Relaxed point defects in OsHf15O32 (P1)

Each is one defect in a periodic cell, named by the atoms that it adds and removes. Nearby atoms may have rearranged, and its site needn't be the most stable one. Unless it was free, the lattice is the bulk crystal's, which may come from another functional.

One Hf vacancy (Hf29O64Os2, charge -4), loosely relaxed in r2SCAN:
95
Lattice="6.4237 7.9564 -0.0022 -0.0163 0.0104 10.3299 6.9675 -7.949 -0.019" pbc="T T T"
Hf 5.095 -3.722 0.217
Os 1.587 0.306 0.196
Os 8.295 0.345 0.209
Hf 4.838 4.236 0.202
O 6.703 -7.135 0.889
O 3.177 -3.137 0.884
O 9.863 -3.125 0.861
O 6.457 0.85 0.866
O 7.061 -3.867 1.247
O 3.507 0.122 1.171
O 10.222 0.155 1.187
O 6.798 4.105 1.201
O 5.309 -1.866 1.324
O 1.835 2.114 1.306
O 8.553 2.151 1.32
O 5.05 6.082 1.254
O 4.91 -5.124 1.671
O 1.411 -1.139 1.689
O 8.104 -1.079 1.703
O 4.666 2.828 1.666
Hf 3.292 -1.714 2.337
Hf 10.037 -1.712 2.315
Hf 6.833 -5.706 2.393
Hf 6.573 2.309 2.411
Hf 6.836 -2.24 2.782
Hf 3.329 1.727 2.805
Hf 10.025 1.706 2.818
Hf 6.512 5.68 2.838
O 8.745 -2.857 3.381
O 5.281 1.035 3.378
O 11.934 1.102 3.434
O 8.516 5.175 3.506
O 11.565 -1.947 3.656
O 8.254 -6.174 3.795
O 4.85 -2.099 3.82
O 8.075 1.833 3.841
O 6.483 3.839 3.781
O 6.593 -4.089 3.893
O 3.113 -0.11 3.899
O 9.77 -0.114 3.899
O 3.433 3.016 4.212
O 7.011 -0.919 4.324
O 10.212 3.122 4.257
O 6.752 7.064 4.323
Hf 8.742 -4.194 4.939
Hf 11.764 -0.371 4.946
Hf 5.072 -0.27 4.928
Hf 8.24 3.729 4.956
Hf 5.099 -3.696 5.373
Hf 1.595 0.299 5.365
Hf 8.297 0.28 5.389
O 6.638 -7.035 5.994
O 3.186 -3.071 6.027
O 9.676 -2.904 6.015
O 6.352 0.909 5.98
O 7.033 -3.855 6.429
O 3.585 0.114 6.407
O 10.231 0.156 6.397
O 5.337 -1.857 6.493
O 1.831 2.116 6.51
O 8.533 2.105 6.47
O 6.973 4.141 6.516
O 12.029 -1.616 6.591
O 4.873 -5.095 6.855
O 1.433 -1.083 6.871
O 8.074 -1 6.953
O 4.605 2.846 6.999
Hf 6.442 2.331 7.447
Hf 6.812 -5.692 7.482
Hf 3.331 -1.708 7.532
Hf 10.073 -1.715 7.477
Hf 6.515 5.667 7.854
Hf 6.858 -2.247 7.961
Hf 3.361 1.724 7.968
Hf 9.989 1.698 7.969
O 8.752 -2.89 8.606
O 5.288 1.048 8.644
O 11.945 1.118 8.617
O 8.499 5.111 8.64
O 8.298 -6.108 8.992
O 4.886 -2.087 8.998
O 11.542 -2.124 8.997
O 8.052 1.863 8.996
O 6.573 -4.106 9.079
O 3.094 -0.161 9.08
O 9.795 -0.129 9.08
O 6.306 3.855 9.066
O 10.217 3.126 9.419
O 6.76 7.095 9.441
O 7.06 -0.905 9.519
O 3.499 3.077 9.494
Hf 8.551 -4.26 10.095
Hf 5.082 -0.287 10.11
Hf 11.784 -0.304 10.069
Hf 8.265 3.713 10.077

One Os vacancy (Hf30O64Os, charge -4), loosely relaxed in r2SCAN:
95
Lattice="6.4237 7.9564 -0.0022 -0.0163 0.0104 10.3299 6.9675 -7.949 -0.019" pbc="T T T"
Hf 5.098 -3.707 0.226
Os 8.301 0.343 0.208
Hf 4.816 4.272 0.194
O 3.148 -3.057 0.808
O 9.869 -3.09 0.835
O 6.429 -6.906 0.87
O 6.475 0.854 0.905
O 7.023 -3.838 1.228
O 10.164 0.163 1.214
O 6.795 4.114 1.236
O 5.331 -1.886 1.292
O 8.552 2.17 1.308
O 5.028 6.119 1.325
O 8.805 -5.621 1.416
O 3.805 0.16 1.352
O 8.096 -1.114 1.681
O 4.66 2.862 1.688
O 4.852 -4.972 1.802
O 1.416 -1.081 1.842
Hf 6.852 -5.699 2.313
Hf 10.004 -1.711 2.292
Hf 3.259 -1.647 2.285
Hf 6.55 2.281 2.375
Hf 3.283 1.679 2.685
Hf 6.802 -2.246 2.758
Hf 10.031 1.724 2.787
Hf 6.589 5.741 2.759
O 8.733 -2.859 3.419
O 11.939 1.084 3.438
O 8.496 5.021 3.436
O 5.291 1.148 3.497
O 8.289 -6.126 3.833
O 4.837 -2.083 3.811
O 11.498 -2.098 3.81
O 8.061 1.875 3.828
O 6.586 -4.077 3.915
O 3.096 -0.111 3.904
O 9.775 -0.115 3.908
O 6.305 3.856 3.898
O 3.503 3.096 4.239
O 7.007 -0.879 4.283
O 10.223 3.057 4.335
O 6.713 7.028 4.347
Hf 8.564 -4.268 4.901
Hf 5.065 -0.264 4.91
Hf 11.761 -0.286 4.926
Hf 8.298 3.716 4.946
Hf 5.079 -3.687 5.377
Hf 1.611 0.273 5.365
Hf 8.297 0.268 5.382
Hf 4.794 4.228 5.354
O 6.632 -7.069 6.014
O 3.16 -3.059 5.996
O 9.839 -3.107 6.015
O 6.373 0.865 6.052
O 7.071 -3.848 6.408
O 3.591 0.132 6.367
O 10.271 0.109 6.41
O 1.856 2.092 6.425
O 6.783 4.064 6.38
O 5.328 -1.862 6.507
O 8.538 2.095 6.506
O 5.039 6.066 6.483
O 4.879 -5.047 6.876
O 1.436 -1.095 6.866
O 8.105 -1.111 6.855
O 4.616 2.851 6.859
Hf 6.846 -5.682 7.499
Hf 10.032 -1.735 7.547
Hf 6.538 2.263 7.523
Hf 3.359 -1.669 7.56
Hf 6.841 -2.257 7.995
Hf 3.301 1.677 8.027
Hf 10.034 1.7 7.993
Hf 6.553 5.71 7.966
O 11.957 1.117 8.548
O 8.727 -2.875 8.611
O 8.503 5.037 8.552
O 5.32 1.198 8.701
O 8.356 -5.938 8.836
O 11.466 -2.213 8.948
O 4.894 -2.117 9.012
O 3.277 -0.146 8.959
O 8.068 1.849 9.005
O 6.556 -4.099 9.071
O 9.808 -0.133 9.066
O 6.335 3.859 9.064
O 6.636 6.988 9.392
O 7.053 -0.835 9.461
O 3.542 3.087 9.478
O 10.217 3.088 9.467
Hf 8.547 -4.342 10.115
Hf 5.039 -0.263 10.126
Hf 11.929 -0.226 10.087
Hf 8.282 3.726 10.094

One O vacancy (Hf30O63Os2, charge +2), loosely relaxed in r2SCAN:
95
Lattice="6.4237 7.9564 -0.0022 -0.0163 0.0104 10.3299 6.9675 -7.949 -0.019" pbc="T T T"
Hf 5.093 -3.716 0.184
Os 1.646 0.166 0.21
Os 8.302 0.334 0.198
Hf 4.819 4.251 0.211
O 6.86 -7.029 0.827
O 9.867 -3.192 0.91
O 3.175 -3.097 0.883
O 6.461 0.807 0.935
O 7.157 -3.994 1.228
O 10.21 0.17 1.192
O 5.339 -1.887 1.316
O 3.532 0.2 1.265
O 8.526 2.148 1.291
O 6.778 4.113 1.259
O 5.034 6.128 1.319
O 1.467 -1.102 1.613
O 8.131 -1.148 1.641
O 4.874 -5.11 1.653
O 4.644 2.795 1.657
Hf 10.01 -1.712 2.318
Hf 6.715 -5.688 2.403
Hf 3.377 -1.743 2.379
Hf 6.59 2.278 2.359
Hf 6.859 -2.231 2.784
Hf 9.964 1.712 2.782
Hf 6.513 5.693 2.8
Hf 3.473 1.679 2.875
O 11.898 1.091 3.409
O 8.458 5.127 3.439
O 8.753 -2.842 3.456
O 5.298 1.116 3.501
O 8.412 -6.029 3.569
O 4.858 -2.116 3.825
O 11.54 -2.102 3.812
O 8.045 1.889 3.826
O 6.589 -4.109 3.893
O 3.135 -0.128 3.947
O 9.774 -0.115 3.887
O 6.311 3.878 3.898
O 10.204 3.115 4.248
O 6.732 7.129 4.213
O 7.002 -0.871 4.275
O 3.548 3.091 4.318
Hf 8.584 -4.234 4.918
Hf 11.749 -0.281 4.926
Hf 5.091 -0.309 4.991
Hf 8.288 3.723 4.95
Hf 5.092 -3.722 5.368
Hf 1.595 0.248 5.387
Hf 8.293 0.286 5.373
Hf 4.821 4.255 5.405
O 6.642 -7.055 5.983
O 3.162 -3.103 6.04
O 9.857 -3.087 6.026
O 6.366 0.863 6.066
O 7.076 -3.85 6.4
O 10.277 0.14 6.403
O 6.779 4.101 6.421
O 5.319 -1.884 6.478
O 3.582 0.105 6.47
O 1.828 2.087 6.475
O 8.516 2.125 6.492
O 5.049 6.108 6.487
O 4.899 -5.101 6.843
O 1.412 -1.126 6.823
O 8.124 -1.1 6.835
O 4.618 2.86 6.888
Hf 6.803 -5.69 7.502
Hf 3.331 -1.734 7.52
Hf 10.048 -1.676 7.497
Hf 6.538 2.26 7.536
Hf 6.819 -2.211 7.932
Hf 3.322 1.714 7.985
Hf 10.001 1.729 7.979
Hf 6.546 5.715 7.969
O 8.74 -2.821 8.589
O 11.932 1.173 8.645
O 8.448 5.134 8.634
O 5.229 1.111 8.662
O 6.578 -4.047 9.03
O 11.542 -2.067 8.993
O 4.863 -2.028 8.994
O 8.044 1.864 9.016
O 8.324 -6.086 9.051
O 3.029 -0.138 9.141
O 9.791 -0.12 9.062
O 6.302 3.873 9.075
O 3.5 3.136 9.431
O 10.194 3.18 9.395
O 6.682 7.167 9.397
O 7.054 -0.819 9.452
Hf 8.562 -4.169 9.993
Hf 5.106 -0.262 10.133
Hf 11.758 -0.244 10.073
Hf 8.276 3.73 10.102

One O vacancy (Hf30O63Os2, charge +1, atomic moments summing to 1 μB), loosely relaxed in r2SCAN:
95
Lattice="6.4237 7.9564 -0.0022 -0.0163 0.0104 10.3299 6.9675 -7.949 -0.019" pbc="T T T"
Hf 5.098 -3.727 0.194
Os 1.641 0.268 0.211
Os 8.298 0.333 0.2
Hf 4.823 4.25 0.211
O 6.756 -7.081 0.897
O 9.858 -3.205 0.907
O 3.182 -3.113 0.877
O 6.456 0.814 0.932
O 7.152 -4.001 1.233
O 10.202 0.168 1.197
O 5.336 -1.887 1.31
O 3.562 0.211 1.27
O 8.529 2.151 1.293
O 6.777 4.107 1.253
O 5.021 6.114 1.314
O 8.125 -1.153 1.647
O 1.46 -1.118 1.629
O 4.878 -5.108 1.666
O 4.64 2.804 1.66
Hf 3.345 -1.73 2.348
Hf 10.008 -1.718 2.315
Hf 6.736 -5.73 2.386
Hf 6.58 2.282 2.365
Hf 6.844 -2.243 2.78
Hf 3.438 1.667 2.848
Hf 9.975 1.718 2.786
Hf 6.543 5.727 2.774
O 11.896 1.103 3.441
O 8.465 5.121 3.442
O 8.749 -2.846 3.45
O 5.286 1.116 3.487
O 8.396 -6.032 3.623
O 4.848 -2.106 3.82
O 11.54 -2.092 3.807
O 8.042 1.888 3.828
O 6.586 -4.102 3.899
O 3.121 -0.126 3.94
O 9.771 -0.116 3.887
O 6.315 3.887 3.893
O 6.729 7.12 4.241
O 7.001 -0.874 4.272
O 3.545 3.099 4.296
O 10.199 3.118 4.255
Hf 8.581 -4.238 4.918
Hf 11.75 -0.282 4.93
Hf 8.287 3.732 4.948
Hf 5.084 -0.299 4.973
Hf 5.088 -3.713 5.363
Hf 1.599 0.256 5.387
Hf 8.291 0.285 5.372
Hf 4.822 4.256 5.389
O 6.643 -7.061 5.996
O 3.16 -3.09 6.043
O 9.859 -3.087 6.022
O 6.368 0.868 6.056
O 7.074 -3.852 6.402
O 10.274 0.137 6.404
O 6.784 4.109 6.418
O 5.324 -1.879 6.48
O 3.588 0.109 6.457
O 1.835 2.092 6.471
O 8.519 2.124 6.491
O 5.051 6.103 6.495
O 4.895 -5.096 6.84
O 1.421 -1.109 6.841
O 8.121 -1.104 6.839
O 4.623 2.858 6.874
Hf 6.804 -5.69 7.497
Hf 3.343 -1.72 7.536
Hf 10.048 -1.684 7.502
Hf 6.543 2.269 7.526
Hf 6.824 -2.224 7.941
Hf 3.332 1.702 7.984
Hf 10.005 1.727 7.978
Hf 6.552 5.736 7.981
O 8.744 -2.837 8.59
O 11.932 1.175 8.645
O 8.455 5.135 8.636
O 5.257 1.123 8.659
O 8.329 -6.089 9.006
O 6.579 -4.066 9.036
O 4.878 -2.056 8.994
O 11.54 -2.073 8.994
O 8.049 1.864 9.013
O 3.099 -0.135 9.136
O 9.791 -0.122 9.06
O 6.308 3.879 9.07
O 3.51 3.132 9.424
O 10.196 3.17 9.399
O 6.687 7.194 9.399
O 7.055 -0.831 9.453
Hf 8.558 -4.2 9.991
Hf 5.099 -0.269 10.123
Hf 11.763 -0.243 10.081
Hf 8.276 3.729 10.104

One interstitial Hf atom (Hf31O64Os2, charge +2), loosely relaxed in r2SCAN:
97
Lattice="6.4237 7.9564 -0.0022 -0.0163 0.0104 10.3299 6.9675 -7.949 -0.019" pbc="T T T"
Hf 5.091 -3.737 0.185
Os 1.615 0.283 0.223
Hf 4.844 4.237 0.209
Os 7.715 0.865 0.271
O 3.198 -3.078 0.814
O 9.744 -2.962 0.814
O 6.768 -7.143 0.912
O 7.076 -3.851 1.216
O 10.372 -0.107 1.194
O 3.463 0.128 1.2
O 5.974 0.758 1.154
O 6.763 4.063 1.236
O 5.302 -1.894 1.299
O 1.846 2.128 1.321
O 8.616 2.34 1.372
O 5.062 5.983 1.365
O 4.935 -5.172 1.629
O 1.424 -1.153 1.687
O 8.034 -0.994 1.718
O 4.561 2.935 1.73
Hf 3.314 -1.745 2.337
Hf 6.835 -5.691 2.379
Hf 6.518 2.283 2.417
Hf 10.13 -1.738 2.534
Hf 10.026 1.668 2.746
Hf 6.78 -2.243 2.79
Hf 3.325 1.715 2.82
Hf 6.589 5.687 2.775
O 8.721 -2.865 3.436
O 11.968 1.085 3.415
O 8.488 5.037 3.42
O 5.21 1.199 3.575
O 8.333 -6.087 3.823
O 4.84 -2.121 3.811
O 8.044 1.812 3.831
O 6.578 -4.112 3.881
O 11.585 -2.124 3.879
O 9.813 -0.152 3.874
O 3.104 -0.139 3.895
O 6.324 3.834 3.913
O 10.215 3.049 4.224
O 6.982 -0.879 4.273
O 3.494 3.128 4.274
O 6.759 7.066 4.281
Hf 8.56 -4.262 4.928
Hf 5.063 -0.279 4.939
Hf 11.833 -0.255 4.921
Hf 8.29 3.664 4.924
Hf 5.06 -3.735 5.326
Hf 1.626 0.254 5.372
Hf 8.281 0.265 5.364
Hf 4.83 4.204 5.384
O 6.664 -7.087 6.021
O 3.158 -3.138 6
O 9.857 -3.131 6.036
O 6.375 0.829 6.075
O 7.065 -3.847 6.407
O 5.306 -1.899 6.447
O 3.578 0.103 6.423
O 10.297 0.106 6.356
O 6.786 4.071 6.411
O 1.835 2.108 6.505
O 8.538 2.086 6.489
O 5.068 6.062 6.487
O 4.914 -5.119 6.826
O 1.418 -1.132 6.842
O 8.134 -1.149 6.843
O 4.609 2.827 6.859
Hf 10.121 -1.695 7.386
Hf 6.827 -5.716 7.49
Hf 3.326 -1.755 7.492
Hf 6.516 2.252 7.496
Hf 6.769 -2.292 7.859
Hf 3.326 1.672 7.981
Hf 10.052 1.732 7.95
Hf 6.575 5.685 7.954
O 11.987 1.13 8.639
O 8.469 5.066 8.567
O 8.733 -2.732 8.736
O 5.236 1.108 8.665
O 4.865 -2.149 8.942
O 9.871 -0.147 8.949
O 8.319 -6.185 8.974
O 6.637 -4.118 9.028
O 11.538 -2.068 8.998
O 8.016 1.941 8.951
O 3.079 -0.19 9.068
O 6.277 3.875 9.069
O 3.463 3.139 9.429
O 10.204 3.104 9.409
O 6.98 -0.85 9.471
O 6.814 7.046 9.492
Hf 8.515 -4.43 10.096
Hf 4.955 -0.33 10.087
Hf 11.885 -0.262 10.108
Hf 8.273 3.763 10.111
Hf 8.847 -1.298 10.225

One interstitial Hf atom (Hf31O64Os2, charge +4), loosely relaxed in r2SCAN:
97
Lattice="6.4237 7.9564 -0.0022 -0.0163 0.0104 10.3299 6.9675 -7.949 -0.019" pbc="T T T"
Hf 5.126 -3.719 0.204
Os 1.656 0.265 0.222
Os 8.168 0.621 0.235
Hf 4.831 4.253 0.238
O 6.403 0.997 0.823
O 6.798 -7.131 0.92
O 3.238 -3.069 0.872
O 9.785 -3.143 0.918
O 10.141 0.033 1.058
O 7.105 -3.882 1.223
O 3.547 0.14 1.191
O 5.369 -1.827 1.309
O 1.874 2.057 1.342
O 6.774 4.158 1.253
O 8.557 2.28 1.368
O 4.989 6.099 1.406
O 4.946 -5.162 1.635
O 8.133 -1.097 1.6
O 1.46 -1.114 1.709
O 4.637 2.896 1.713
Hf 6.85 -5.683 2.411
Hf 3.349 -1.715 2.366
Hf 6.568 2.371 2.437
Hf 10.098 -1.705 2.584
Hf 6.813 -2.248 2.793
Hf 3.377 1.718 2.819
Hf 10.035 1.769 2.806
Hf 6.589 5.751 2.794
O 5.298 1.1 3.402
O 11.956 1.093 3.412
O 8.491 5.09 3.445
O 8.754 -2.858 3.459
O 8.358 -6.074 3.831
O 4.88 -2.112 3.815
O 6.608 -4.099 3.883
O 11.574 -2.086 3.926
O 3.149 -0.107 3.905
O 9.803 -0.095 3.851
O 8.07 1.894 3.859
O 6.327 3.88 3.911
O 7.035 -0.848 4.237
O 3.555 3.094 4.297
O 10.235 3.108 4.255
O 6.766 7.1 4.303
Hf 8.582 -4.278 4.945
Hf 5.108 -0.263 4.923
Hf 11.841 -0.221 4.946
Hf 8.307 3.737 4.956
Hf 5.098 -3.698 5.344
Hf 1.661 0.287 5.369
Hf 8.282 0.311 5.368
Hf 4.854 4.228 5.402
O 6.685 -7.072 6.029
O 3.196 -3.101 6.029
O 9.885 -3.114 6.008
O 6.384 0.892 6.037
O 7.078 -3.853 6.411
O 3.625 0.128 6.421
O 10.278 0.137 6.362
O 6.806 4.117 6.415
O 5.352 -1.871 6.452
O 1.863 2.124 6.508
O 8.52 2.129 6.537
O 5.065 6.091 6.577
O 4.923 -5.092 6.833
O 8.122 -1.154 6.814
O 1.486 -1.101 6.841
O 4.638 2.861 6.895
Hf 10.077 -1.68 7.322
Hf 6.82 -5.712 7.49
Hf 3.398 -1.712 7.501
Hf 6.532 2.281 7.53
Hf 6.804 -2.304 7.869
Hf 6.661 5.73 7.907
Hf 3.367 1.668 7.969
Hf 10.018 1.83 7.967
O 8.74 -2.899 8.634
O 5.299 1.069 8.64
O 11.921 1.106 8.617
O 8.516 5.102 8.575
O 6.623 -4.165 9.047
O 4.952 -2.08 8.972
O 9.577 0.033 9.014
O 1.357 1.698 8.959
O 3.127 -0.188 9.094
O 7.968 2.026 9.092
O 6.238 4.003 9.061
O 11.163 -1.948 9.182
O 10.21 3.175 9.426
O 7.171 -0.911 9.52
O 3.49 3.078 9.469
O 6.75 7.039 9.491
Hf 8.514 -4.575 10.106
Hf 9.073 -1.619 10.128
Hf 5.044 -0.308 10.108
Hf 11.892 -0.175 10.132
Hf 8.277 3.853 10.138

One interstitial Hf atom (Hf31O64Os2, charge +3, atomic moments summing to 1 μB), loosely relaxed in r2SCAN:
97
Lattice="6.4237 7.9564 -0.0022 -0.0163 0.0104 10.3299 6.9675 -7.949 -0.019" pbc="T T T"
Hf 5.099 -3.723 0.19
Os 1.613 0.276 0.215
Hf 4.832 4.236 0.215
Os 7.954 0.688 0.47
O 3.211 -3.055 0.828
O 9.751 -3.042 0.815
O 6.118 1.071 0.828
O 6.745 -7.131 0.88
O 10.118 -0.004 1.017
O 7.074 -3.87 1.213
O 3.491 0.139 1.197
O 6.737 4.142 1.24
O 5.327 -1.834 1.318
O 1.838 2.092 1.328
O 8.542 2.386 1.447
O 4.979 6.086 1.362
O 4.915 -5.14 1.651
O 1.422 -1.122 1.704
O 8.062 -1.068 1.697
O 4.557 2.979 1.784
Hf 6.824 -5.703 2.376
Hf 3.309 -1.732 2.359
Hf 10.07 -1.721 2.536
Hf 6.51 2.368 2.457
Hf 6.77 -2.279 2.806
Hf 3.329 1.705 2.813
Hf 10.008 1.745 2.799
Hf 6.559 5.729 2.768
O 8.739 -2.909 3.415
O 5.256 1.091 3.422
O 11.938 1.066 3.375
O 8.465 5.052 3.43
O 8.327 -6.098 3.812
O 4.839 -2.138 3.819
O 9.778 -0.123 3.824
O 6.576 -4.129 3.888
O 11.55 -2.115 3.871
O 3.114 -0.135 3.905
O 8.028 1.864 3.885
O 6.306 3.868 3.922
O 7.002 -0.902 4.275
O 3.523 3.045 4.326
O 10.207 3.065 4.272
O 6.749 7.071 4.286
Hf 8.564 -4.295 4.931
Hf 5.075 -0.282 4.93
Hf 11.824 -0.246 4.908
Hf 8.278 3.707 4.963
Hf 5.066 -3.725 5.352
Hf 1.623 0.254 5.372
Hf 8.266 0.283 5.365
Hf 4.826 4.196 5.396
O 6.655 -7.067 5.997
O 3.164 -3.115 6.019
O 9.856 -3.132 5.99
O 6.362 0.875 6.029
O 10.28 0.114 6.306
O 7.06 -3.848 6.406
O 3.582 0.102 6.418
O 6.787 4.075 6.427
O 5.316 -1.886 6.451
O 1.838 2.106 6.5
O 5.074 6.072 6.483
O 8.514 2.086 6.573
O 4.9 -5.109 6.849
O 1.42 -1.123 6.853
O 8.119 -1.136 6.851
O 4.63 2.848 6.909
Hf 10.13 -1.692 7.328
Hf 6.816 -5.719 7.484
Hf 3.336 -1.736 7.504
Hf 6.537 2.235 7.555
Hf 6.782 -2.306 7.848
Hf 6.581 5.677 7.944
Hf 3.342 1.657 7.962
Hf 10.036 1.735 7.983
O 8.754 -2.836 8.649
O 5.263 1.017 8.596
O 11.976 1.124 8.625
O 8.476 5.07 8.573
O 8.319 -6.219 8.946
O 9.874 -0.202 8.865
O 6.63 -4.135 9.034
O 4.909 -2.113 8.953
O 11.498 -2.094 9.007
O 3.087 -0.198 9.087
O 8.023 1.904 9.137
O 6.286 3.865 9.076
O 10.206 3.122 9.428
O 3.487 3.066 9.471
O 6.791 7.033 9.491
O 7.074 -0.892 9.586
Hf 8.51 -4.513 10.092
Hf 8.93 -1.467 10.123
Hf 4.967 -0.323 10.1
Hf 11.874 -0.259 10.07
Hf 8.27 3.796 10.124

One interstitial Hf atom (Hf31O64Os2, charge -1, atomic moments summing to 1 μB), loosely relaxed in r2SCAN:
97
Lattice="6.4237 7.9564 -0.0022 -0.0163 0.0104 10.3299 6.9675 -7.949 -0.019" pbc="T T T"
Os 1.382 0.326 0.111
Hf 5.08 -3.682 0.19
Hf 4.87 4.061 0.241
Os 7.594 0.643 0.442
O 5.6 1.984 0.521
O 3.179 -3.067 0.815
O 9.745 -3.002 0.793
O 6.616 -7.003 0.901
O 7.063 -3.869 1.228
O 10.41 -0.147 1.189
O 5.346 -1.895 1.308
O 1.863 2.133 1.321
O 6.837 4.161 1.257
O 5.102 5.974 1.33
O 8.528 2.267 1.37
O 3.825 0.168 1.472
O 4.882 -5.095 1.685
O 8.082 -1.076 1.711
O 1.451 -1.04 1.65
O 4.412 3.321 2.1
Hf 3.367 -1.665 2.29
Hf 6.818 -5.654 2.399
Hf 6.479 2.335 2.356
Hf 10.188 -1.82 2.48
Hf 9.994 1.655 2.716
Hf 6.628 5.706 2.742
Hf 6.806 -2.246 2.792
Hf 3.324 1.738 2.789
O 8.762 -2.936 3.416
O 11.949 1.097 3.414
O 8.516 5.105 3.423
O 5.28 1.154 3.464
O 8.318 -6.072 3.814
O 4.85 -2.086 3.808
O 9.818 -0.195 3.841
O 8.087 1.829 3.838
O 6.572 -4.09 3.902
O 11.621 -2.14 3.869
O 6.382 3.861 3.918
O 3.108 -0.11 3.957
O 10.229 3.063 4.233
O 7.013 -0.907 4.293
O 6.769 7.094 4.267
O 3.505 2.957 4.476
Hf 8.568 -4.277 4.949
Hf 5.066 -0.257 4.927
Hf 11.827 -0.261 4.896
Hf 8.323 3.693 4.901
Hf 5.048 -3.701 5.347
Hf 8.308 0.276 5.343
Hf 1.631 0.254 5.392
Hf 4.851 4.163 5.374
O 6.647 -7.062 5.994
O 3.169 -3.082 6.008
O 9.864 -3.104 5.977
O 6.389 0.899 5.978
O 10.311 0.096 6.323
O 7.06 -3.823 6.41
O 3.575 0.118 6.433
O 6.812 4.034 6.385
O 5.319 -1.857 6.459
O 1.82 2.106 6.52
O 8.564 2.077 6.505
O 5.084 6.05 6.464
O 4.884 -5.087 6.844
O 1.419 -1.117 6.87
O 8.128 -1.092 6.879
O 4.636 2.898 6.953
Hf 10.143 -1.725 7.38
Hf 6.801 -5.689 7.469
Hf 6.561 2.213 7.53
Hf 3.353 -1.707 7.578
Hf 6.76 -2.251 7.918
Hf 6.569 5.595 7.918
Hf 3.336 1.65 7.982
Hf 10.031 1.715 7.991
O 5.255 0.945 8.45
O 8.512 5.008 8.538
O 12.01 1.127 8.613
O 8.746 -2.766 8.685
O 8.241 -6.137 8.931
O 9.987 -0.183 8.882
O 6.612 -4.091 9.039
O 11.487 -2.216 8.972
O 4.863 -2.109 8.967
O 8.017 1.855 9.002
O 6.341 3.83 9.046
O 3.054 -0.089 9.173
O 10.217 3.084 9.44
O 6.758 6.848 9.43
O 3.443 3.051 9.466
O 7.023 -0.972 9.569
Hf 8.504 -4.421 10.108
Hf 11.967 -0.312 10.069
Hf 8.27 3.705 10.107
Hf 8.971 -1.289 10.187
Hf 5.148 -0.035 10.262

One interstitial Os atom (Hf30O64Os3, charge +2), loosely relaxed in r2SCAN:
97
Lattice="6.4237 7.9564 -0.0022 -0.0163 0.0104 10.3299 6.9675 -7.949 -0.019" pbc="T T T"
Os 7.934 0.464 -0.003
Hf 5.104 -3.716 0.194
Os 1.676 0.306 0.239
Hf 4.869 4.202 0.261
O 3.218 -3.135 0.896
O 6.257 0.912 0.931
O 6.848 -7.153 0.998
O 9.827 -3.156 0.984
O 7.073 -3.865 1.245
O 3.532 0.157 1.212
O 5.336 -1.838 1.278
O 10.458 0.003 1.311
O 1.888 2.135 1.319
O 8.56 2.112 1.292
O 6.829 4.058 1.268
O 8.113 -1.115 1.419
O 5.128 5.981 1.393
O 4.954 -5.18 1.623
O 1.479 -1.147 1.684
O 4.644 2.874 1.714
Hf 3.363 -1.716 2.333
Hf 6.852 -5.665 2.41
Hf 6.599 2.281 2.405
Hf 10.17 -1.713 2.541
Hf 10.022 1.699 2.73
Hf 6.824 -2.233 2.751
Hf 3.36 1.727 2.813
Hf 6.639 5.715 2.816
O 8.731 -2.786 3.473
O 11.978 1.127 3.465
O 5.259 1.154 3.483
O 8.526 5.088 3.454
O 8.355 -6.059 3.841
O 4.884 -2.106 3.798
O 8.086 1.871 3.831
O 6.611 -4.062 3.871
O 11.617 -2.081 3.914
O 3.131 -0.112 3.901
O 9.819 -0.123 3.897
O 6.349 3.861 3.921
O 7.02 -0.789 4.154
O 10.241 3.09 4.226
O 3.528 3.161 4.26
O 6.774 7.108 4.301
Hf 8.575 -4.235 4.935
Hf 5.089 -0.27 4.919
Hf 8.321 3.702 4.934
Hf 11.836 -0.217 4.958
Hf 5.09 -3.721 5.33
Hf 1.663 0.294 5.38
Hf 8.296 0.289 5.357
Hf 4.849 4.247 5.399
O 3.191 -3.128 6.022
O 6.684 -7.092 6.069
O 9.873 -3.124 6.057
O 6.386 0.848 6.057
O 7.079 -3.89 6.4
O 5.332 -1.881 6.437
O 3.61 0.127 6.42
O 10.282 0.139 6.396
O 6.802 4.114 6.414
O 1.848 2.118 6.521
O 8.528 2.114 6.49
O 5.047 6.082 6.593
O 8.116 -1.209 6.731
O 4.929 -5.102 6.845
O 1.469 -1.118 6.83
O 4.61 2.854 6.84
Hf 10.02 -1.67 7.386
Hf 6.827 -5.717 7.523
Hf 3.377 -1.733 7.497
Hf 6.504 2.282 7.482
Hf 6.771 -2.286 7.894
Hf 6.655 5.73 7.927
Hf 3.329 1.715 8
Hf 10.022 1.81 7.957
O 8.499 5.068 8.576
O 11.925 1.097 8.668
O 5.225 1.205 8.67
O 8.752 -2.681 8.812
O 8.323 -6.151 9.015
O 6.634 -4.118 9.04
O 4.811 -2.185 8.957
O 9.519 0.068 8.984
O 7.895 2.023 8.998
O 3.117 -0.156 9.068
O 6.231 4.016 9.071
O 11.219 -1.941 9.161
O 6.85 -0.847 9.221
O 10.198 3.131 9.429
O 3.469 3.186 9.426
O 6.809 7.063 9.487
Hf 5.043 -0.281 10.048
Hf 8.518 -4.348 10.116
Hf 8.281 3.765 10.135
Hf 11.964 -0.211 10.21
Os 9.511 -1.395 10.309
